Relaxed surfaces of Ni3Al5Be4O16 (P1)

Miller indices refer to the conventional cell with roughly a = 4.5 Å, b = 9.6 Å, c = 5.5 Å, alpha = 90.0°, beta = 90.0°, gamma = 90.0°. A slab's termination, or an adsorbate's site, needn't be the most stable one. Unless it was free, the lattice is the bulk crystal's, which may come from another functional.

A (11-2) slab (25 Al, 20 Be, 15 Ni and 80 O atoms, net moment 15 μB), relaxed in r2SCAN with the first 54 atoms held:
140
Lattice="10.4406 0 0 3.8511 9.8012 0 0 0 25.1542" pbc="T T F"
Be 12.439 9.012 10.431
Ni 5.206 1.589 10.518
Al 10.458 1.598 10.478
Be 1.868 3.97 10.524
Al 7.151 6.486 10.508
Ni 12.394 6.489 10.477
O 3.34 1.221 10.638
O 5.263 6.241 10.791
O 5.148 3.521 10.925
Be 6.81 3.503 10.873
O 6.775 8.282 10.931
Ni 10.065 8.142 11.015
Al 4.847 8.243 11.012
O 13.494 8.019 11.233
O 1.218 2.779 11.34
O 2.829 5.033 11.366
O 0.948 0.268 11.522
O 11.504 9.426 11.73
O 9.648 4.616 11.834
O 11.239 6.869 11.901
O 9.364 1.656 11.99
Al 7.548 1.435 12.236
Al 2.336 1.525 12.255
O 5.587 1.372 12.362
Be 5.542 6.156 12.411
O 7.196 6.192 12.375
O 7.09 3.379 12.469
Ni 10.476 3.177 12.743
Be 10.521 5.7 12.697
Al 12.391 8.087 12.744
O 8.969 8.438 12.673
Be 10.39 0.658 12.79
Al 5.233 3.174 12.774
Ni 7.139 8.079 12.784
O 5.273 7.711 12.904
Be 4.892 0.191 13.139
O 3.345 2.928 13.057
O 3.23 0.209 13.191
O 4.857 4.97 13.197
Ni 8.147 4.829 13.282
Al 2.929 4.931 13.278
O 11.576 4.707 13.499
O 0.911 1.721 13.632
O 13.592 9.268 13.606
O 2.881 6.758 13.788
O 9.586 6.114 13.996
O 7.73 1.304 14.1
O 9.321 3.557 14.167
O 11.297 8.145 14.256
Al 9.481 7.924 14.502
Al 4.269 8.014 14.521
O 5.278 2.88 14.641
O 7.52 7.861 14.628
Be 3.624 2.844 14.677
O 4.991 7.47 6.93
O 11.437 3.602 7.335
O 11.644 6.468 7.29
O 9.459 1.43 7.426
O 13.104 8.45 7.57
O 7.199 2.986 7.827
Be 3.74 7.31 7.831
O 9.496 8.088 7.762
Al 11.348 8.223 7.871
Be 10.534 2.584 8.002
O 7.053 0.276 8.057
Be 5.649 2.981 8.077
Al 6.081 8.091 8.072
Ni 10.357 0 8.192
Al 12.14 4.942 8.161
O 8.987 5.267 8.198
O 4.696 1.76 8.313
Ni 7.188 4.829 8.27
Al 9.12 9.767 8.283
O 5.353 4.446 8.42
Be 8.818 6.839 8.493
O 7.162 9.529 8.471
O 7.117 6.765 8.64
Ni 8.164 1.684 8.753
O 1.102 1.427 8.855
Al 2.901 1.78 8.918
O 3.146 6.046 8.855
O 4.733 8.485 9.198
O 2.863 3.56 9.285
O 9.552 2.904 9.438
O 9.219 0.441 9.699
O 11.522 7.926 9.671
O 11.262 4.978 9.764
Al 9.439 4.761 9.95
Al 4.269 4.854 9.875
O 9.079 9.548 10.113
O 7.545 4.697 10.188
O 9.03 6.773 10.208
Be 7.461 9.467 10.156
O 7.07 1.966 10.35
O 9.023 9.797 14.771
Be 8.588 2.391 14.905
O 7.062 5.142 14.936
Be 12.322 7.092 15.005
Ni 12.388 9.685 15.044
Ni 5.2 4.721 15.085
Al 10.498 4.758 15.065
Al 7.133 9.682 15.063
O 3.336 4.366 15.175
Be 6.785 6.668 15.344
O 5.281 9.333 15.324
O 2.928 1.651 15.394
O 5.162 6.63 15.448
Al 1.042 1.615 15.61
O 9.637 1.356 15.733
Ni 6.18 1.499 15.675
O 11.717 5.928 15.849
O 13.26 8.178 15.852
O 11.328 3.42 16.082
O 7.684 2.885 16.205
Al 7.56 4.645 16.615
O 9.809 7.862 16.555
O 9.376 4.995 16.674
O 7.561 0.339 16.906
Al 2.345 4.572 16.854
Be 5.451 9.323 17.044
O 7.158 9.403 16.972
O 7.094 6.512 17.058
Al 8.651 1.745 17.211
Ni 3.275 1.48 17.347
O 5.119 1.786 17.318
O 5.768 4.519 17.268
Al 5.215 6.325 17.276
Be 10.965 8.745 17.259
O 1.422 1.069 17.356
Ni 10.612 6.312 17.398
O 3.47 5.919 17.501
Al 3.004 7.601 17.55
Ni 8.177 7.974 17.461
Be 4.831 3.279 17.553
Be 10.38 3.757 17.574
O 3.292 3.296 17.729
O 4.739 8.055 17.79
O 11.4 4.887 18.143
O 11.772 7.745 18.108
O 9.475 2.749 18.273

A (11-2) slab (25 Al, 20 Be, 15 Ni and 80 O atoms, net moment 17 μB), relaxed in r2SCAN with the first 48 atoms held:
140
Lattice="10.4406 0 0 3.8511 9.8012 0 0 0 25.5187" pbc="T T F"
O 5.263 6.241 10.791
O 5.148 3.521 10.925
Be 6.81 3.503 10.873
O 6.775 8.282 10.931
Ni 10.065 8.142 11.015
Al 4.847 8.243 11.012
O 13.494 8.019 11.233
O 1.218 2.779 11.34
O 2.829 5.033 11.366
O 0.948 0.268 11.522
O 11.504 9.426 11.73
O 9.648 4.616 11.834
O 11.239 6.869 11.901
O 9.364 1.656 11.99
Al 7.548 1.435 12.236
Al 2.336 1.525 12.255
O 5.587 1.372 12.362
Be 5.542 6.156 12.411
O 7.196 6.192 12.375
O 7.09 3.379 12.469
Ni 10.476 3.177 12.743
Be 10.521 5.7 12.697
Al 12.391 8.087 12.744
O 8.969 8.438 12.673
Be 10.39 0.658 12.79
Al 5.233 3.174 12.774
Ni 7.139 8.079 12.784
O 5.273 7.711 12.904
Be 4.892 0.191 13.139
O 3.345 2.928 13.057
O 3.23 0.209 13.191
O 4.857 4.97 13.197
Ni 8.147 4.829 13.282
Al 2.929 4.931 13.278
O 11.576 4.707 13.499
O 0.911 1.721 13.632
O 13.592 9.268 13.606
O 2.881 6.758 13.788
O 9.586 6.114 13.996
O 7.73 1.304 14.1
O 9.321 3.557 14.167
O 11.297 8.145 14.256
Al 9.481 7.924 14.502
Al 4.269 8.014 14.521
O 5.278 2.88 14.641
O 7.52 7.861 14.628
O 5.172 0.067 14.735
Be 3.624 2.844 14.677
O 4.972 7.519 6.887
O 11.495 3.57 7.266
O 9.473 1.421 7.394
O 13.02 8.391 7.447
Be 3.668 7.244 7.655
O 9.611 8.095 7.739
O 7.221 3.03 7.827
Be 10.572 2.559 7.937
Al 11.368 8.552 7.979
O 7.003 0.437 8.058
Be 5.664 2.983 8.094
Al 6.051 8.078 8.074
O 9.007 5.277 8.173
Ni 14.191 9.77 8.159
O 4.684 1.766 8.31
Al 1.907 4.602 8.289
Ni 7.201 4.853 8.261
Al 9.081 9.772 8.283
O 5.362 4.452 8.428
O 7.168 9.518 8.435
Be 8.862 6.843 8.492
O 3.092 5.96 8.597
O 7.133 6.779 8.624
O 1.093 1.39 8.823
Ni 8.191 1.75 8.765
Al 2.896 1.687 8.927
O 4.721 8.484 9.199
O 2.89 3.491 9.34
O 9.591 2.911 9.413
O 11.537 7.98 9.642
O 9.218 0.44 9.679
O 11.304 4.968 9.724
Al 4.325 4.839 9.913
Al 9.461 4.769 9.934
O 9.084 9.493 10.097
O 7.56 4.693 10.18
O 9.049 6.754 10.187
Be 7.479 9.453 10.195
O 7.12 2.001 10.333
Ni 12.445 6.493 10.399
Ni 5.215 1.608 10.466
Al 10.467 1.576 10.457
Al 7.199 6.468 10.513
Be 12.447 9.034 10.486
O 3.278 1.168 10.628
Be 1.891 3.987 10.608
Be 8.598 2.388 14.909
O 7.053 5.163 14.931
Be 12.312 7.101 15.007
Ni 5.205 4.742 15.082
Al 10.496 4.761 15.07
Al 7.137 9.683 15.057
Ni 12.372 9.67 15.059
O 3.352 4.372 15.167
O 5.277 9.352 15.32
O 2.92 1.657 15.383
Be 6.8 6.697 15.382
O 5.169 6.652 15.451
Ni 6.201 1.517 15.644
Al 1.033 1.619 15.614
O 9.631 1.353 15.744
O 11.73 5.917 15.828
O 13.264 8.189 15.833
O 11.331 3.42 16.074
O 7.671 2.9 16.191
O 9.755 7.783 16.407
Al 7.566 4.677 16.61
O 9.37 4.985 16.655
O 7.497 0.346 16.84
Al 2.333 4.594 16.869
O 7.16 9.411 16.941
Be 5.449 9.328 17.048
O 7.11 6.573 17.066
Al 8.613 1.738 17.206
O 5.132 1.819 17.219
O 5.76 4.55 17.221
Ni 3.289 1.479 17.306
Ni 10.594 6.345 17.34
Al 5.213 6.375 17.28
O 1.449 1.082 17.363
Be 4.828 3.314 17.507
O 3.468 5.941 17.493
Al 13.395 7.618 17.54
Be 10.671 8.853 17.527
Be 10.36 3.785 17.575
Ni 8.256 8.052 17.597
O 3.302 3.299 17.709
O 4.705 8.087 17.782
O 11.723 7.751 18.05
O 11.386 4.916 18.126
O 9.454 2.752 18.25
O 9.402 8.984 18.541

A (1-11) slab (20 Al, 16 Be, 12 Ni and 64 O atoms, net moment 12 μB), relaxed in r2SCAN with the first 44 atoms held:
112
Lattice="7.0611 0 0 -2.7104 10.0347 0 0 0 27.8326" pbc="T T F"
Be 5.193 6.794 11.442
O 2.292 9.525 11.912
O 5.985 2.069 12.133
O 0.142 4.506 12.113
Al 5.382 3.883 12.206
O 1.14 6.805 12.155
Ni 4.323 1.213 12.307
Al 1.859 3.483 12.338
Al 2.931 6.222 12.317
Al 4.041 8.95 12.282
Ni 0.498 8.566 12.416
O 2.648 0.392 12.473
O 4.695 5.578 12.461
O -1.388 7.888 12.564
O 3.675 2.976 12.688
Be 0.659 5.626 13.213
O 3.389 7.581 13.536
O 1.159 2.361 13.59
O 2.146 5.057 13.633
O 0.17 0.08 13.68
Be 1.666 0.786 13.654
Al 6.469 1.799 13.942
Ni 5.066 6.807 13.961
O 5.689 3.551 14.164
O 4.719 1.252 14.297
Be 4.207 2.809 14.255
O 0.968 8.588 14.329
O -0.305 6.053 14.389
Be 2.431 7.996 14.715
O 2.24 0.692 15.184
O 3.223 3.271 15.406
O 4.441 5.707 15.386
O -1.622 8.006 15.428
Al 2.619 5.085 15.478
Al 3.989 0.116 15.555
Ni 1.561 2.415 15.58
Al -0.903 4.684 15.611
Al 0.169 7.423 15.59
O -0.115 1.594 15.746
O 1.933 6.779 15.734
Ni -2.264 9.767 15.689
O 2.911 9.09 15.837
O 0.913 4.178 15.961
Be 4.958 6.827 16.486
O 1.97 5.156 6.965
Ni 3.414 4.439 7.517
O -0.485 6.342 7.832
O 5.081 3.633 7.861
Be 0.958 5.68 8.005
O -2.101 8.329 8.706
O 1.568 0.93 8.826
O 2.899 3.282 8.94
Al -1.305 5.046 8.85
O 3.956 5.676 8.892
Ni 7.034 0.003 9.04
O 0.422 4.354 9.095
Ni 3.299 7.437 9.144
Al -0.425 7.646 9.103
O 2.7 9.168 9.121
Al 1.15 2.696 9.184
O 1.493 6.742 9.232
Al 4.708 2.493 9.276
O 6.43 1.812 9.426
Be 3.455 4.514 9.948
O 3.946 1.151 10.228
O -0.89 6.332 10.3
O 0.216 8.92 10.254
Be 1.737 9.594 10.288
O 4.915 3.915 10.409
Al 2.181 0.563 10.567
Ni 0.801 5.61 10.655
O 0.418 0.039 11.005
Be -0.098 1.57 11.01
O 1.388 2.336 10.962
O 2.457 4.864 11.108
O 3.74 7.398 11.081
O 4.482 1.312 16.903
Be 5.983 1.952 16.939
O -0.622 6.236 16.884
O 0.612 8.802 16.853
O 5.487 3.561 16.958
Al 3.705 3.008 17.206
Ni 2.298 8.03 17.253
O 2.941 4.74 17.449
O 1.952 2.475 17.519
Be 1.452 4.038 17.485
O 3.976 7.241 17.621
O -1.817 9.831 17.943
Be -0.262 9.17 18.206
O 6.48 1.808 18.523
O 0.468 4.48 18.587
O 1.662 6.91 18.674
Al 1.36 1.366 18.785
Ni 5.848 3.591 18.844
Al -0.13 6.311 18.762
Ni 4.703 0.915 18.867
Al 4.544 8.416 18.899
O 4.137 2.713 19.042
Al 3.373 5.849 18.96
O -0.808 7.928 19.043
O 2.734 9.259 18.975
O 2.974 0.36 19.088
O 5.176 5.347 19.208
Be 2.324 7.926 19.698
Be 3.001 3.18 19.996
O 3.667 7.34 20.11
O 1.633 2.486 20.193
O 2.71 4.668 20.206
Al 0.941 4.214 20.341
Be -1.186 5.146 20.621
O -0.85 3.616 20.659
O 0.156 5.848 20.658

A (101) slab (15 Al, 12 Be, 9 Ni and 48 O atoms, net moment 9 μB), relaxed in r2SCAN with the first 34 atoms held:
84
Lattice="7.0611 0 0 0.0517 9.4201 0 0 0 26.0208" pbc="T T F"
O 6.683 0.655 11.106
Al 4.932 0.006 11.241
O 3.158 4.064 11.165
Al 1.394 4.718 11.254
O 6.664 5.32 11.305
O 3.234 8.789 11.384
Be 2.67 0.844 11.885
Be 6.184 3.848 11.887
O 0.755 7.956 12.021
O 4.152 1.572 12.058
O 0.609 3.168 12.082
O 4.136 6.195 12.064
Ni 6.022 6.881 12.161
Al 2.504 7.287 12.169
O 1.852 5.569 12.869
O 5.461 8.607 12.861
Ni 0.024 0.014 12.991
Ni 3.529 4.696 12.999
O 1.686 0.877 13.125
O 5.219 3.839 13.137
Al 4.621 2.132 13.808
Al 1.083 2.553 13.823
O 2.984 7.894 13.885
O 6.437 1.535 13.961
O 2.904 3.169 13.953
O 6.492 6.237 13.963
Be 0.894 5.548 14.118
Be 4.479 8.566 14.106
O 3.921 0.645 14.592
O 0.396 4.053 14.651
Al 5.693 4.707 14.74
Al 2.221 9.416 14.728
O 3.902 5.31 14.791
O 0.472 8.779 14.87
O 4.963 6.392 7.14
Be 6.298 5.678 7.341
O 5.926 4.223 7.752
O 2.381 5.37 7.848
Al 4.152 4.859 7.907
O 7.027 6.434 8.494
O 3.426 3.327 8.65
Be 2.073 4.053 8.605
O 3.433 7.95 8.615
Ni 1.775 6.972 8.688
Al 5.105 7.247 8.795
O 1.16 8.601 9.294
Ni 6.328 4.74 9.517
O 4.645 5.624 9.508
Ni 2.799 9.406 9.523
O 4.378 0.821 9.642
O 0.931 3.782 9.624
Al 3.922 2.51 10.247
O 5.754 7.943 10.351
O 2.101 1.536 10.465
O 5.719 3.086 10.491
O 2.18 6.248 10.511
Be 0.201 8.575 10.547
Al 0.374 2.189 10.565
Be 3.641 5.552 10.681
Be 6.975 0.821 15.309
O 1.392 1.55 15.493
Be 3.385 3.868 15.455
O 4.976 7.851 15.497
O 4.892 3.195 15.599
O 1.427 6.228 15.554
Ni 3.236 6.884 15.553
Al 6.758 7.241 15.76
O 6.215 5.546 16.341
O 2.676 8.583 16.379
Ni 4.283 0.068 16.453
O 5.969 0.916 16.482
Ni 0.793 4.699 16.488
O 2.418 3.863 16.67
Al 1.758 2.217 17.175
Al 5.537 2.553 17.202
O 0.153 3.211 17.364
O 0.181 8.035 17.394
Be 1.525 8.78 17.408
O 3.569 1.77 17.505
Al 6.464 0.156 18.088
O 1.165 0.716 18.098
O 4.714 8.96 18.195
Be 4.314 1.006 18.621
O 5.662 1.677 18.858

A (001) slab (10 Al, 8 Be, 6 Ni and 32 O atoms, net moment 8 μB), relaxed in r2SCAN with the first 28 atoms held:
56
Lattice="4.4479 0 0 0.0543 9.4201 0 0 0 23.9084" pbc="T T F"
O 3.252 1.467 9.84
O 3.401 6.255 9.784
Al 2.26 4.708 9.879
Ni 4.484 9.406 9.903
O 1.152 3.18 10.015
O 1.195 7.882 9.991
O 3.24 3.848 11.237
O 1.097 5.359 11.209
Al 4.473 6.861 11.239
Al 2.283 2.132 11.305
Be 0.367 3.865 11.262
O 3.555 8.539 11.286
Be 1.973 8.575 11.287
O 1.21 0.632 11.384
O 1.19 3.222 12.525
Ni 2.303 4.718 12.636
O 1.186 7.845 12.553
O 3.328 1.516 12.744
O 3.442 6.241 12.745
Al 0.065 9.413 12.664
O 3.318 8.761 13.949
O 0.986 0.803 14.048
O 3.474 4.095 14.038
Be 4.233 5.566 14.029
Al 2.265 7.276 14.005
Be 2.571 0.841 14.051
Ni 0.093 2.531 14.06
O 1.364 5.57 14.05
O 1.177 3.319 7.016
O 1.126 8.051 7.034
O 3.497 1.491 7.231
Ni 2.213 4.702 7.165
O 3.242 6.179 7.219
Al 0.084 9.355 7.313
Al 2.131 7.322 8.336
O 3.261 8.771 8.433
O 1.015 0.896 8.515
Be 2.589 0.891 8.478
Ni 0.112 2.543 8.45
O 3.414 4.084 8.504
O 1.245 5.603 8.515
Be 4.118 5.62 8.468
O 3.352 1.57 15.26
O 3.427 6.229 15.274
Ni 0.106 0.034 15.634
Al 2.261 4.766 15.562
O 1.102 3.264 15.682
O 1.421 7.876 15.65
Al 0.122 6.93 16.439
Al 2.314 2.207 16.478
Be 0.19 4.1 16.668
Be 2.311 8.776 16.739
O 0.966 5.432 16.826
O 3.188 3.75 16.888
O 1.587 0.723 17.018
O 3.688 8.267 17.105
